Relaxed point defects in ZnHf6N3 (P21/m)

Each is one defect in a periodic cell, named by the atoms that it adds and removes. Nearby atoms may have rearranged, and its site needn't be the most stable one. Unless it was free, the lattice is the bulk crystal's, which may come from another functional.

One interstitial H atom (HHf36N18Zn6), relaxed in r2SCAN with the lattice free:
61
Lattice="0 -9.5604 0 -10.0015 0 0.0092 3.1875 0 -9.5912" pbc="T T T"
N -5.481 -7.17 -9.361
N -5.477 -3.986 -9.364
N -5.477 -0.793 -9.364
Hf -0.432 -8.771 -9.116
Hf -0.432 -5.569 -9.116
Hf -0.389 -2.39 -9.092
Hf 2.348 -7.17 -8.383
Hf 2.368 -3.989 -8.384
Hf 2.368 -0.79 -8.384
Hf -4.763 -8.759 -7.961
Hf -4.763 -5.581 -7.961
Hf -4.777 -2.39 -7.964
N 0.148 -7.17 -7.551
N 0.167 -3.972 -7.547
N 0.167 -0.807 -7.547
Hf -2.145 -7.17 -7.062
Hf -2.148 -3.978 -7.066
Hf -2.148 -0.801 -7.066
N -3.446 -8.764 -6.16
N -3.446 -5.576 -6.16
N -3.448 -2.39 -6.162
Zn -6.86 -8.76 -6.083
Hf 0.465 -8.765 -6.137
Zn -6.86 -5.579 -6.083
Hf 0.465 -5.575 -6.137
Zn -6.858 -2.39 -6.081
Hf 0.475 -2.39 -6.113
Hf -4.656 -7.17 -5.247
Hf -4.656 -3.98 -5.248
Hf -4.656 -0.799 -5.248
Hf -2.155 -8.765 -4.352
Hf -2.155 -5.575 -4.352
Hf -2.145 -2.39 -4.359
Hf -7.278 -7.17 -3.46
Zn 0.047 -7.17 -3.51
Hf -7.269 -3.982 -3.469
Zn 0.055 -3.991 -3.52
Hf -7.269 -0.797 -3.469
Zn 0.055 -0.789 -3.52
N -3.364 -7.17 -3.437
N -3.359 -3.976 -3.441
N -3.359 -0.803 -3.441
Hf -4.664 -8.767 -2.534
Hf -4.664 -5.573 -2.534
Hf -4.633 -2.39 -2.526
N -7.004 -2.39 -2.057
N -6.966 -8.765 -2.044
N -6.966 -5.575 -2.044
Hf -2.053 -7.17 -1.631
Hf -2.032 -3.985 -1.634
Hf -2.032 -0.795 -1.634
Hf -9.171 -8.757 -1.209
Hf -9.171 -5.583 -1.209
Hf -9.183 -2.39 -1.215
H -5.162 -2.39 -0.597
Hf -6.384 -7.17 -0.483
Hf -6.428 -3.992 -0.485
Hf -6.428 -0.788 -0.485
N -1.34 -8.763 -0.233
N -1.34 -5.577 -0.233
N -1.334 -2.39 -0.224

O in place of one N atom (Hf36N17OZn6), relaxed in r2SCAN:
60
Lattice="0 -9.5713 0 -9.9661 0 0.0034 3.1705 0 -9.5885" pbc="T T T"
N -5.452 -7.182 -9.368
N -5.453 -3.986 -9.36
N -5.452 -0.79 -9.369
Hf -0.444 -8.771 -9.11
Hf -0.436 -5.582 -9.1
Hf -0.436 -2.389 -9.1
Hf 2.339 -7.173 -8.372
Hf 2.341 -3.986 -8.372
Hf 2.339 -0.798 -8.373
Hf -4.749 -8.771 -7.965
Hf -4.746 -5.584 -7.963
Hf -4.746 -2.387 -7.963
N 0.153 -7.178 -7.536
N 0.149 -3.986 -7.535
N 0.152 -0.793 -7.536
Hf -2.139 -7.177 -7.052
Hf -2.139 -3.986 -7.051
Hf -2.139 -0.794 -7.052
N -3.435 -8.771 -6.154
Zn -6.836 -8.771 -6.079
Hf 0.465 -8.771 -6.117
Zn -6.836 -5.591 -6.076
N -3.44 -5.582 -6.149
Hf 0.466 -5.581 -6.116
Zn -6.836 -2.38 -6.076
N -3.44 -2.389 -6.15
Hf 0.466 -2.39 -6.116
Hf -4.643 -7.181 -5.235
Hf -4.642 -3.986 -5.239
Hf -4.642 -0.791 -5.235
Hf -2.142 -8.771 -4.345
Hf -2.141 -5.583 -4.341
Hf -2.14 -2.388 -4.341
Hf -7.248 -7.153 -3.497
Zn 0.054 -7.194 -3.502
Hf -7.247 -3.986 -3.468
Zn 0.051 -3.986 -3.502
Hf -7.247 -0.82 -3.497
Zn 0.054 -0.777 -3.502
N -3.346 -7.175 -3.427
N -3.347 -3.986 -3.433
N -3.346 -0.796 -3.427
Hf -4.626 -8.772 -2.522
Hf -4.648 -5.586 -2.523
Hf -4.648 -2.385 -2.523
O -6.961 -8.771 -2.061
N -6.94 -5.587 -2.047
N -6.94 -2.385 -2.048
Hf -2.037 -7.171 -1.621
Hf -2.04 -3.986 -1.621
Hf -2.037 -0.8 -1.621
Hf -9.2 -8.772 -1.192
Hf -9.127 -5.585 -1.212
Hf -9.127 -2.387 -1.212
Hf -6.33 -7.158 -0.454
Hf -6.36 -3.986 -0.488
Hf -6.331 -0.814 -0.454
N -1.336 -8.771 -0.219
N -1.337 -5.579 -0.22
N -1.337 -2.393 -0.22
